Relaxed structures: Fd-3m HfMo2(110) on Pbcn BiVO4(010)

2 cells of HfMo2(110) on 3 of BiVO4(010), with [1-10] along [001]; the film is strained by −0.2% and −1.3% in the plane and +0.6% along its normal. The learned potential PET-MAD placed the film on the substrate, for up to three pairs of terminations. DFT then relaxed up to 6 Å on each side of the interface, with the rest of the substrate held and the rest of the film rigid, and the same atoms of each slab alone.

The interface (24 Bi, 20 Hf, 40 Mo, 96 O and 24 V atoms), relaxed in r2SCAN+rVV10:
204
Lattice="0 5.2567 0 -15.0413 0 0 0 0 50.4" pbc="T T F"
O -11.775 0.197 7.094
O -6.762 0.197 7.094
O -1.748 0.197 7.094
O -13.301 2.43 7.101
O -8.287 2.43 7.101
O -3.273 2.43 7.101
V -12.535 1.311 8.05
V -7.521 1.311 8.05
V -2.508 1.311 8.05
Bi -10.027 3.939 8.069
Bi -5.013 3.939 8.069
Bi 0.001 3.939 8.069
O -13.811 0.415 8.968
O -8.797 0.415 8.968
O -3.784 0.415 8.968
O -11.254 2.207 8.963
O -6.24 2.207 8.963
O -1.226 2.207 8.963
O -13.842 3.08 9.814
O -8.829 3.08 9.814
O -3.815 3.08 9.814
O -11.226 4.799 9.811
O -6.212 4.799 9.811
O -1.198 4.799 9.811
V -12.535 3.944 10.651
V -7.521 3.944 10.651
V -2.508 3.944 10.651
Bi -10.028 1.316 10.761
Bi -5.014 1.316 10.761
Bi 0 1.316 10.761
O -11.82 2.84 11.684
O -6.806 2.84 11.684
O -1.792 2.84 11.684
O -13.249 5.048 11.685
O -8.235 5.048 11.685
O -3.222 5.048 11.685
O -10.765 0.214 13.04
O -5.751 0.214 13.04
O -0.737 0.214 13.04
O -14.304 2.415 13.04
O -9.29 2.415 13.04
O -4.276 2.415 13.04
Bi -12.534 3.942 13.935
Bi -7.521 3.942 13.935
Bi -2.507 3.942 13.935
V -10.027 1.314 14.088
V -5.014 1.314 14.088
V 0 1.314 14.088
O -13.762 0.438 14.944
O -8.749 0.438 14.944
O -3.735 0.438 14.944
O -11.306 2.19 14.944
O -6.293 2.19 14.944
O -1.279 2.19 14.944
O -13.762 3.066 15.753
O -8.749 3.066 15.753
O -3.735 3.066 15.753
O -11.306 4.819 15.753
O -6.293 4.819 15.753
O -1.279 4.819 15.753
V -10.027 3.942 16.609
V -5.014 3.942 16.609
V 0 3.942 16.609
Bi -12.534 1.314 16.761
Bi -7.521 1.314 16.761
Bi -2.507 1.314 16.761
O -10.765 2.842 17.656
O -5.751 2.842 17.656
O -0.737 2.842 17.656
O -14.304 5.043 17.656
O -9.29 5.043 17.656
O -4.276 5.043 17.656
O -11.797 0.214 19.003
O -6.783 0.214 19.003
O -1.77 0.214 19.003
O -13.272 2.415 19.003
O -8.258 2.415 19.003
O -3.244 2.415 19.003
Bi -10.027 3.942 19.898
Bi -5.014 3.942 19.898
Bi 0 3.942 19.898
V -12.534 1.314 20.05
V -7.521 1.314 20.05
V -2.507 1.314 20.05
O -13.813 0.438 20.906
O -8.799 0.438 20.906
O -3.786 0.438 20.906
O -11.256 2.19 20.906
O -6.242 2.19 20.906
O -1.228 2.19 20.906
O -13.813 3.066 21.715
O -8.799 3.066 21.715
O -3.786 3.066 21.715
O -11.256 4.819 21.715
O -6.242 4.819 21.715
O -1.228 4.819 21.715
V -12.534 3.942 22.571
V -7.521 3.942 22.571
V -2.507 3.942 22.571
Bi -10.027 1.314 22.724
Bi -5.014 1.314 22.724
Bi 0 1.314 22.724
O -11.797 2.842 23.619
O -6.783 2.842 23.619
O -1.77 2.842 23.619
O -13.272 5.043 23.619
O -8.258 5.043 23.619
O -3.244 5.043 23.619
O -0.888 0.404 24.945
O -4.197 2.174 24.947
O -10.767 0.111 25.018
O -9.243 2.335 24.995
O -14.194 2.416 25.015
O -5.686 5.202 25.043
Bi -12.526 3.92 25.718
Bi -7.546 3.8 25.803
Bi -2.598 3.943 25.903
V -5.121 1.23 25.997
V -10.124 1.319 26.04
V -0.063 1.378 26.019
O -6.556 2.026 26.464
O -11.512 2.114 26.701
O -13.93 0.376 26.835
O -1.096 2.531 26.922
O -9.076 0.458 27.178
O -4.218 0.364 27.276
O -3.891 3.026 27.49
O -9.064 3.176 27.664
O -1.631 4.984 27.654
O -11.369 4.637 27.981
O -6.363 4.164 28.091
O -14.005 3.153 28.416
V -4.69 4.268 28.408
V -9.727 4.495 28.44
Bi -12.797 1.116 28.643
V -0.701 3.719 28.611
Bi -7.582 1.523 29.229
Bi -2.281 1.498 29.208
O -15.027 0.061 29.489
O -4.618 0.092 30.09
O -4.661 2.906 30.096
Mo -13.788 3.962 30.332
O -1.984 4.016 30.293
O -9.742 4.159 30.285
Mo -6.357 4.165 30.333
O -12.182 2.711 30.397
Mo -0.829 0.218 31.485
Hf -5.517 1.502 31.491
Mo -8.526 0.173 31.562
Mo -8.476 2.783 31.647
Mo -0.812 2.78 31.581
Hf -3.621 4.104 31.565
Hf -11.231 4.024 31.734
Hf -13.065 1.436 31.828
Mo -2.723 1.473 32.929
Mo -6.561 4.112 32.932
Mo -10.227 1.446 33.007
Mo -14.037 4.08 33.034
Mo -4.635 0.16 34.212
Mo -4.623 2.788 34.227
Mo -12.14 0.139 34.337
Hf -15.005 1.462 34.288
Hf -7.434 1.468 34.253
Mo -12.145 2.761 34.343
Hf -9.322 4.09 34.311
Hf -1.822 4.097 34.252
Mo -2.759 1.469 35.62
Mo -6.493 4.096 35.614
Mo -10.259 1.466 35.664
Mo -14.045 4.095 35.665
Mo -8.389 0.151 36.976
Mo -0.869 0.151 36.976
Hf -13.091 1.466 36.977
Hf -5.571 1.466 36.977
Mo -8.39 2.781 36.976
Mo -0.87 2.781 36.976
Hf -11.209 4.095 36.977
Hf -3.688 4.095 36.977
Mo -10.274 1.464 38.294
Mo -2.753 1.464 38.294
Mo -14.017 4.093 38.301
Mo -6.497 4.093 38.301
Mo -12.125 0.166 39.645
Mo -4.604 0.166 39.645
Hf -14.994 1.468 39.623
Hf -7.473 1.468 39.623
Mo -12.122 2.764 39.643
Mo -4.601 2.764 39.643
Hf -9.334 4.098 39.652
Hf -1.814 4.098 39.652
Mo -14.048 4.096 40.912
Mo -6.527 4.096 40.912
Mo -10.268 1.469 41.099
Mo -2.747 1.469 41.099
Hf -13.212 1.47 42.217
Hf -5.691 1.47 42.217
Hf -11.285 4.1 42.233
Hf -3.765 4.1 42.233
Mo -8.482 0.197 42.295
Mo -0.962 0.197 42.295
Mo -8.483 2.749 42.293
Mo -0.962 2.749 42.293
Mo -14.095 4.096 43.328
Mo -6.574 4.096 43.328

The strained slab of Fd-3m HfMo2(110) alone (20 Hf and 40 Mo atoms), relaxed in r2SCAN+rVV10:
60
Lattice="0 5.2567 0 -15.0413 0 0 0 0 25.92" pbc="T T F"
Mo -14.059 4.145 6.538
Mo -6.538 4.145 6.538
Mo -8.455 0.226 7.606
Mo -0.934 0.226 7.606
Mo -8.454 2.808 7.606
Mo -0.934 2.808 7.606
Hf -13.204 1.517 7.717
Hf -5.684 1.517 7.717
Hf -11.278 4.146 7.699
Hf -3.757 4.146 7.699
Mo -10.246 1.517 8.851
Mo -2.726 1.517 8.851
Mo -14.054 4.145 9.002
Mo -6.533 4.145 9.002
Mo -12.163 0.209 10.29
Mo -4.642 0.209 10.29
Hf -15.029 1.517 10.277
Hf -7.508 1.517 10.277
Mo -12.163 2.825 10.29
Mo -4.642 2.825 10.29
Hf -9.364 4.145 10.257
Hf -1.843 4.145 10.257
Mo -10.305 1.517 11.621
Mo -2.784 1.517 11.621
Mo -14.076 4.145 11.648
Mo -6.555 4.145 11.648
Mo -8.423 0.202 12.963
Mo -0.902 0.202 12.963
Hf -13.125 1.517 12.964
Hf -5.604 1.517 12.964
Mo -8.424 2.831 12.963
Mo -0.903 2.831 12.963
Hf -11.242 4.145 12.964
Hf -3.722 4.145 12.964
Mo -10.307 1.515 14.281
Mo -2.787 1.515 14.281
Mo -14.05 4.144 14.288
Mo -6.53 4.144 14.288
Mo -12.158 0.217 15.632
Mo -4.638 0.217 15.632
Hf -15.027 1.518 15.61
Hf -7.507 1.518 15.61
Mo -12.155 2.814 15.63
Mo -4.634 2.814 15.63
Hf -9.368 4.149 15.639
Hf -1.847 4.149 15.639
Mo -14.081 4.146 16.899
Mo -6.561 4.146 16.899
Mo -10.301 1.52 17.086
Mo -2.781 1.52 17.086
Hf -13.245 1.52 18.204
Hf -5.724 1.52 18.204
Hf -11.319 4.151 18.22
Hf -3.798 4.151 18.22
Mo -8.516 0.248 18.282
Mo -0.995 0.248 18.282
Mo -8.516 2.8 18.28
Mo -0.996 2.8 18.28
Mo -14.128 4.147 19.315
Mo -6.608 4.147 19.315

The interface (24 Bi, 20 Hf, 40 Mo, 96 O and 24 V atoms), relaxed in r2SCAN+rVV10:
204
Lattice="0 5.2567 0 -15.0413 0 0 0 0 50.4" pbc="T T F"
O -11.775 0.197 7.138
O -6.762 0.197 7.138
O -1.748 0.197 7.138
O -13.301 2.43 7.144
O -8.287 2.43 7.144
O -3.273 2.43 7.144
V -12.535 1.311 8.094
V -7.521 1.311 8.094
V -2.508 1.311 8.094
Bi -10.027 3.939 8.113
Bi -5.013 3.939 8.113
Bi 0.001 3.939 8.113
O -13.811 0.415 9.012
O -8.797 0.415 9.012
O -3.784 0.415 9.012
O -11.254 2.207 9.006
O -6.24 2.207 9.006
O -1.226 2.207 9.006
O -13.842 3.08 9.857
O -8.829 3.08 9.857
O -3.815 3.08 9.857
O -11.226 4.799 9.855
O -6.212 4.799 9.855
O -1.198 4.799 9.855
V -12.535 3.944 10.695
V -7.521 3.944 10.695
V -2.508 3.944 10.695
Bi -10.028 1.316 10.805
Bi -5.014 1.316 10.805
Bi 0 1.316 10.805
O -11.82 2.84 11.728
O -6.806 2.84 11.728
O -1.792 2.84 11.728
O -13.249 5.048 11.729
O -8.235 5.048 11.729
O -3.222 5.048 11.729
O -10.765 0.214 13.084
O -5.751 0.214 13.084
O -0.737 0.214 13.084
O -14.304 2.415 13.084
O -9.29 2.415 13.084
O -4.276 2.415 13.084
Bi -12.534 3.942 13.979
Bi -7.521 3.942 13.979
Bi -2.507 3.942 13.979
V -10.027 1.314 14.132
V -5.014 1.314 14.132
V 0 1.314 14.132
O -13.762 0.438 14.987
O -8.749 0.438 14.987
O -3.735 0.438 14.987
O -11.306 2.19 14.987
O -6.293 2.19 14.987
O -1.279 2.19 14.987
O -13.762 3.066 15.797
O -8.749 3.066 15.797
O -3.735 3.066 15.797
O -11.306 4.819 15.797
O -6.293 4.819 15.797
O -1.279 4.819 15.797
V -10.027 3.942 16.653
V -5.014 3.942 16.653
V 0 3.942 16.653
Bi -12.534 1.314 16.805
Bi -7.521 1.314 16.805
Bi -2.507 1.314 16.805
O -10.765 2.842 17.7
O -5.751 2.842 17.7
O -0.737 2.842 17.7
O -14.304 5.043 17.7
O -9.29 5.043 17.7
O -4.276 5.043 17.7
O -11.797 0.214 19.047
O -6.783 0.214 19.047
O -1.77 0.214 19.047
O -13.272 2.415 19.047
O -8.258 2.415 19.047
O -3.244 2.415 19.047
Bi -10.027 3.942 19.942
Bi -5.014 3.942 19.942
Bi 0 3.942 19.942
V -12.534 1.314 20.094
V -7.521 1.314 20.094
V -2.507 1.314 20.094
O -13.813 0.438 20.95
O -8.799 0.438 20.95
O -3.786 0.438 20.95
O -11.256 2.19 20.95
O -6.242 2.19 20.95
O -1.228 2.19 20.95
O -13.813 3.066 21.759
O -8.799 3.066 21.759
O -3.786 3.066 21.759
O -11.256 4.819 21.759
O -6.242 4.819 21.759
O -1.228 4.819 21.759
V -12.534 3.942 22.615
V -7.521 3.942 22.615
V -2.507 3.942 22.615
Bi -10.027 1.314 22.767
Bi -5.014 1.314 22.767
Bi 0 1.314 22.767
O -11.797 2.842 23.662
O -6.783 2.842 23.662
O -1.77 2.842 23.662
O -13.272 5.043 23.662
O -8.258 5.043 23.662
O -3.244 5.043 23.662
O -5.779 0.236 24.906
O -0.768 0.171 25.035
O -4.142 2.311 24.99
O -9.22 2.217 25.051
O -10.751 5.227 25.109
O -14.309 2.405 25.192
Bi -7.746 3.841 25.829
Bi -12.569 3.991 25.875
V -5.099 1.32 25.966
Bi -2.457 3.839 25.952
V -10.173 1.244 26.103
V -0.033 1.222 26.136
O -11.531 2.052 26.626
O -6.436 2.256 26.649
O -13.905 0.347 26.975
O -1.372 2.138 26.992
O -4.065 0.339 27.067
O -9.245 0.358 27.352
O -8.845 3.089 27.644
O -3.943 3.091 27.576
O -6.538 4.87 27.644
O -11.49 4.263 27.994
O -1.52 4.805 28.11
V -5.143 4.12 28.368
Bi -2.757 1.334 28.584
Bi -7.552 1.488 28.638
V -9.943 4.216 28.575
O -5.92 2.928 29.444
Bi -12.074 1.509 29.67
O -14.109 4.065 29.724
V -0.815 4.482 29.774
O -4.652 5.042 29.851
O -9.602 0.113 30.008
O -0.236 1.124 30.033
O -9.934 2.886 29.979
O -2.203 3.234 30.164
Mo -13.901 0.177 31.379
Hf -9.134 1.569 31.425
Mo -6.354 2.726 31.41
Mo -13.882 2.829 31.357
Hf -10.911 4.197 31.409
Hf -3.416 4.321 31.445
Mo -6.171 0.324 31.453
Hf -1.547 1.681 31.529
Mo -11.955 1.546 32.69
Mo -8.06 4.188 32.746
Mo -4.409 1.627 32.78
Mo -0.596 4.229 32.814
Mo -10.043 0.259 34.034
Mo -10.039 2.883 34.027
Hf -12.844 4.188 34.032
Mo -2.506 0.293 34.109
Hf -14.71 1.575 34.081
Hf -7.225 1.575 34.087
Mo -2.519 2.924 34.087
Hf -5.342 4.212 34.067
Mo -11.912 1.569 35.415
Mo -4.39 1.576 35.44
Mo -8.16 4.208 35.413
Mo -0.622 4.208 35.453
Mo -13.791 0.263 36.762
Mo -6.271 0.263 36.762
Hf -9.089 1.577 36.762
Hf -1.569 1.577 36.762
Mo -13.79 2.89 36.762
Mo -6.27 2.89 36.762
Hf -10.972 4.205 36.763
Hf -3.451 4.205 36.763
Mo -11.911 1.577 38.104
Mo -4.391 1.577 38.104
Mo -8.15 4.205 38.102
Mo -0.629 4.205 38.102
Mo -10.029 0.262 39.411
Mo -2.508 0.262 39.411
Hf -14.729 1.58 39.432
Hf -7.208 1.58 39.432
Mo -10.03 2.89 39.414
Mo -2.51 2.89 39.414
Hf -12.849 4.209 39.435
Hf -5.329 4.209 39.435
Mo -11.889 1.577 40.755
Mo -4.369 1.577 40.755
Mo -8.169 4.206 40.754
Mo -0.649 4.206 40.754
Hf -9.098 1.582 42.046
Hf -1.577 1.582 42.046
Hf -10.957 4.21 42.047
Hf -3.437 4.21 42.047
Mo -13.79 0.261 42.125
Mo -6.27 0.261 42.125
Mo -13.789 2.887 42.123
Mo -6.268 2.887 42.123
Mo -11.86 1.572 43.228
Mo -4.339 1.572 43.228
Mo -8.191 4.202 43.228
Mo -0.671 4.202 43.228

The strained slab of Fd-3m HfMo2(110) alone (20 Hf and 40 Mo atoms), relaxed in r2SCAN+rVV10:
60
Lattice="0 5.2567 0 -15.0413 0 0 0 0 25.6" pbc="T T F"
Mo -13.635 0.413 6.94
Mo -6.065 3.041 6.94
Mo -6.111 0.415 6.951
Hf -8.845 1.745 7.008
Hf -1.325 1.751 7.009
Mo -13.582 3.039 6.953
Hf -10.851 4.373 7.008
Hf -3.332 4.38 7.008
Mo -11.743 1.74 8.157
Mo -4.225 1.749 8.156
Mo -7.95 4.369 8.155
Mo -0.429 4.376 8.155
Mo -9.852 0.435 9.516
Mo -2.33 0.437 9.516
Hf -14.527 1.745 9.526
Hf -7.006 1.745 9.526
Mo -9.843 3.063 9.516
Mo -2.325 3.066 9.516
Hf -12.689 4.373 9.526
Hf -5.169 4.374 9.526
Mo -11.727 1.747 10.893
Mo -4.206 1.747 10.892
Mo -7.97 4.376 10.891
Mo -0.45 4.375 10.891
Mo -13.609 0.433 12.21
Mo -6.089 0.433 12.21
Hf -8.907 1.747 12.21
Hf -1.387 1.747 12.21
Mo -13.608 3.061 12.21
Mo -6.088 3.061 12.21
Hf -10.789 4.375 12.211
Hf -3.269 4.375 12.211
Mo -11.729 1.747 13.552
Mo -4.208 1.747 13.552
Mo -7.968 4.375 13.55
Mo -0.447 4.375 13.55
Mo -9.846 0.432 14.859
Mo -2.326 0.432 14.859
Hf -14.546 1.75 14.88
Hf -7.026 1.75 14.88
Mo -9.848 3.06 14.862
Mo -2.328 3.06 14.862
Hf -12.667 4.379 14.883
Hf -5.147 4.379 14.883
Mo -11.707 1.748 16.203
Mo -4.186 1.748 16.203
Mo -7.987 4.376 16.202
Mo -0.466 4.376 16.202
Hf -8.916 1.752 17.494
Hf -1.395 1.752 17.494
Hf -10.775 4.38 17.495
Hf -3.255 4.38 17.495
Mo -13.608 0.431 17.573
Mo -6.087 0.431 17.573
Mo -13.607 3.057 17.571
Mo -6.086 3.057 17.571
Mo -11.677 1.742 18.676
Mo -4.157 1.742 18.676
Mo -8.009 4.372 18.676
Mo -0.488 4.372 18.676

The interface (24 Bi, 20 Hf, 40 Mo, 96 O and 24 V atoms), relaxed in r2SCAN+rVV10:
204
Lattice="0 5.2567 0 -15.0413 0 0 0 0 50.4" pbc="T T F"
O -11.775 0.197 7.262
O -6.762 0.197 7.262
O -1.748 0.197 7.262
O -13.301 2.43 7.269
O -8.287 2.43 7.269
O -3.273 2.43 7.269
V -12.535 1.311 8.218
V -7.521 1.311 8.218
V -2.508 1.311 8.218
Bi -10.027 3.939 8.237
Bi -5.013 3.939 8.237
Bi 0.001 3.939 8.237
O -13.811 0.415 9.136
O -8.797 0.415 9.136
O -3.784 0.415 9.136
O -11.254 2.207 9.131
O -6.24 2.207 9.131
O -1.226 2.207 9.131
O -13.842 3.08 9.982
O -8.829 3.08 9.982
O -3.815 3.08 9.982
O -11.226 4.799 9.979
O -6.212 4.799 9.979
O -1.198 4.799 9.979
V -12.535 3.944 10.819
V -7.521 3.944 10.819
V -2.508 3.944 10.819
Bi -10.028 1.316 10.929
Bi -5.014 1.316 10.929
Bi 0 1.316 10.929
O -11.82 2.84 11.852
O -6.806 2.84 11.852
O -1.792 2.84 11.852
O -13.249 5.048 11.853
O -8.235 5.048 11.853
O -3.222 5.048 11.853
O -10.765 0.214 13.209
O -5.751 0.214 13.209
O -0.737 0.214 13.209
O -14.304 2.415 13.209
O -9.29 2.415 13.209
O -4.276 2.415 13.209
Bi -12.534 3.942 14.104
Bi -7.521 3.942 14.104
Bi -2.507 3.942 14.104
V -10.027 1.314 14.256
V -5.014 1.314 14.256
V 0 1.314 14.256
O -13.762 0.438 15.112
O -8.749 0.438 15.112
O -3.735 0.438 15.112
O -11.306 2.19 15.112
O -6.293 2.19 15.112
O -1.279 2.19 15.112
O -13.762 3.066 15.921
O -8.749 3.066 15.921
O -3.735 3.066 15.921
O -11.306 4.819 15.921
O -6.293 4.819 15.921
O -1.279 4.819 15.921
V -10.027 3.942 16.777
V -5.014 3.942 16.777
V 0 3.942 16.777
Bi -12.534 1.314 16.929
Bi -7.521 1.314 16.929
Bi -2.507 1.314 16.929
O -10.765 2.842 17.824
O -5.751 2.842 17.824
O -0.737 2.842 17.824
O -14.304 5.043 17.824
O -9.29 5.043 17.824
O -4.276 5.043 17.824
O -11.797 0.214 19.171
O -6.783 0.214 19.171
O -1.77 0.214 19.171
O -13.272 2.415 19.171
O -8.258 2.415 19.171
O -3.244 2.415 19.171
Bi -10.027 3.942 20.066
Bi -5.014 3.942 20.066
Bi 0 3.942 20.066
V -12.534 1.314 20.218
V -7.521 1.314 20.218
V -2.507 1.314 20.218
O -13.813 0.438 21.074
O -8.799 0.438 21.074
O -3.786 0.438 21.074
O -11.256 2.19 21.074
O -6.242 2.19 21.074
O -1.228 2.19 21.074
O -13.813 3.066 21.883
O -8.799 3.066 21.883
O -3.786 3.066 21.883
O -11.256 4.819 21.883
O -6.242 4.819 21.883
O -1.228 4.819 21.883
V -12.534 3.942 22.739
V -7.521 3.942 22.739
V -2.507 3.942 22.739
Bi -10.027 1.314 22.892
Bi -5.014 1.314 22.892
Bi 0 1.314 22.892
O -11.797 2.842 23.787
O -6.783 2.842 23.787
O -1.77 2.842 23.787
O -13.272 5.043 23.787
O -8.258 5.043 23.787
O -3.244 5.043 23.787
O -0.89 0.298 25.09
O -9.195 2.397 25.115
O -5.752 0.189 25.194
O -10.753 0.279 25.164
O -14.264 2.364 25.155
O -4.299 2.418 25.157
Bi -12.494 3.935 26.01
Bi -7.479 3.893 25.992
Bi -2.558 4.027 26.039
V -9.952 1.339 26.2
V -5.004 1.312 26.205
V -0.049 1.301 26.157
O -13.85 0.337 26.97
O -8.672 0.382 27.034
O -11.183 2.294 27.038
O -3.736 0.487 27.084
O -6.244 2.178 27.113
O -1.139 2.338 27.114
O -8.713 2.963 27.731
O -1.318 4.899 27.7
O -11.301 4.875 27.759
O -13.636 3.107 27.988
O -3.682 3.152 28.049
O -6.195 4.811 28.135
V -10.064 3.844 28.48
V -0.047 3.984 28.532
Bi -7.481 1.302 28.834
Bi -12.711 1.226 28.856
Bi -2.37 1.413 28.911
V -4.895 3.998 28.995
O -14.597 0.144 29.55
O -9.211 4.909 29.604
O -10.793 2.822 29.661
O -0.88 2.928 29.727
O -5.642 2.792 30.04
O -4.104 5.053 30.153
Mo -0.415 4.365 31.131
Mo -4.29 1.684 31.293
Mo -11.458 2.101 31.37
Mo -8.377 4.577 31.361
Mo -6.192 3.137 32.317
Hf -3.303 4.449 32.325
Hf -1.431 1.846 32.45
Mo -6.245 0.467 32.542
Mo -13.601 0.602 32.513
Mo -13.628 3.208 32.453
Hf -10.853 4.569 32.647
Hf -8.956 1.893 32.654
Mo -4.259 1.846 33.758
Mo -0.519 4.511 33.788
Mo -11.797 1.891 33.909
Mo -8.029 4.485 33.894
Mo -2.395 0.546 35.13
Hf -14.631 1.878 35.137
Mo -2.388 3.178 35.124
Hf -5.185 4.475 35.117
Mo -9.912 0.565 35.246
Hf -7.054 1.861 35.167
Mo -9.908 3.194 35.217
Hf -12.767 4.513 35.178
Mo -11.787 1.868 36.508
Mo -4.267 1.868 36.508
Mo -8.028 4.497 36.509
Mo -0.507 4.497 36.509
Mo -13.668 0.555 37.848
Mo -6.148 0.555 37.848
Hf -8.966 1.869 37.848
Hf -1.446 1.869 37.848
Mo -13.667 3.182 37.847
Mo -6.146 3.182 37.847
Hf -10.848 4.497 37.849
Hf -3.328 4.497 37.849
Mo -11.769 1.869 39.158
Mo -4.248 1.869 39.158
Mo -8.044 4.495 39.161
Mo -0.523 4.495 39.161
Mo -9.904 0.553 40.542
Mo -2.384 0.553 40.542
Hf -14.577 1.871 40.491
Hf -7.056 1.871 40.491
Mo -9.906 3.183 40.542
Mo -2.385 3.183 40.542
Hf -12.753 4.499 40.49
Hf -5.232 4.499 40.49
Mo -11.808 1.87 41.92
Mo -4.288 1.87 41.92
Mo -7.992 4.499 41.931
Mo -0.472 4.499 41.931
Hf -8.891 1.872 43.025
Hf -1.37 1.872 43.025
Hf -10.924 4.499 43.021
Hf -3.404 4.499 43.021
Mo -13.669 0.559 43.09
Mo -6.149 0.559 43.09
Mo -13.664 3.182 43.091
Mo -6.143 3.182 43.091

The strained slab of Fd-3m HfMo2(110) alone (20 Hf and 40 Mo atoms), relaxed in r2SCAN+rVV10:
60
Lattice="0 5.2567 0 -15.0413 0 0 0 0 25.6" pbc="T T F"
Mo -11.705 1.878 6.937
Mo -4.185 1.878 6.937
Mo -8.154 4.508 6.938
Mo -0.633 4.508 6.937
Mo -13.69 0.568 7.997
Mo -6.169 0.568 7.997
Mo -13.691 3.196 7.997
Mo -6.17 3.196 7.998
Hf -8.995 1.881 8.13
Hf -1.475 1.881 8.13
Hf -10.864 4.51 8.129
Hf -3.343 4.51 8.129
Mo -11.8 1.881 9.387
Mo -4.279 1.881 9.387
Mo -8.061 4.51 9.387
Mo -0.54 4.51 9.387
Hf -14.618 1.882 10.714
Hf -7.098 1.882 10.714
Hf -12.763 4.51 10.714
Hf -5.242 4.51 10.714
Mo -9.93 0.567 10.76
Mo -2.409 0.567 10.76
Mo -9.93 3.196 10.76
Mo -2.409 3.196 10.76
Mo -11.81 1.881 12.07
Mo -4.289 1.881 12.07
Mo -8.05 4.51 12.072
Mo -0.53 4.51 12.072
Mo -13.691 0.568 13.411
Mo -6.17 0.568 13.411
Hf -8.989 1.882 13.411
Hf -1.468 1.882 13.411
Mo -13.69 3.195 13.41
Mo -6.169 3.195 13.41
Hf -10.871 4.51 13.411
Hf -3.35 4.51 13.411
Mo -11.791 1.882 14.72
Mo -4.27 1.882 14.72
Mo -8.066 4.508 14.723
Mo -0.546 4.508 14.723
Mo -9.927 0.567 16.104
Mo -2.406 0.567 16.104
Hf -14.6 1.884 16.054
Hf -7.079 1.884 16.054
Mo -9.928 3.196 16.104
Mo -2.408 3.196 16.104
Hf -12.775 4.512 16.053
Hf -5.254 4.512 16.053
Mo -11.831 1.883 17.482
Mo -4.31 1.883 17.482
Mo -8.015 4.512 17.493
Mo -0.494 4.512 17.493
Hf -8.913 1.885 18.587
Hf -1.392 1.885 18.587
Hf -10.947 4.512 18.584
Hf -3.426 4.512 18.584
Mo -13.692 0.572 18.653
Mo -6.171 0.572 18.653
Mo -13.687 3.195 18.653
Mo -6.166 3.195 18.653
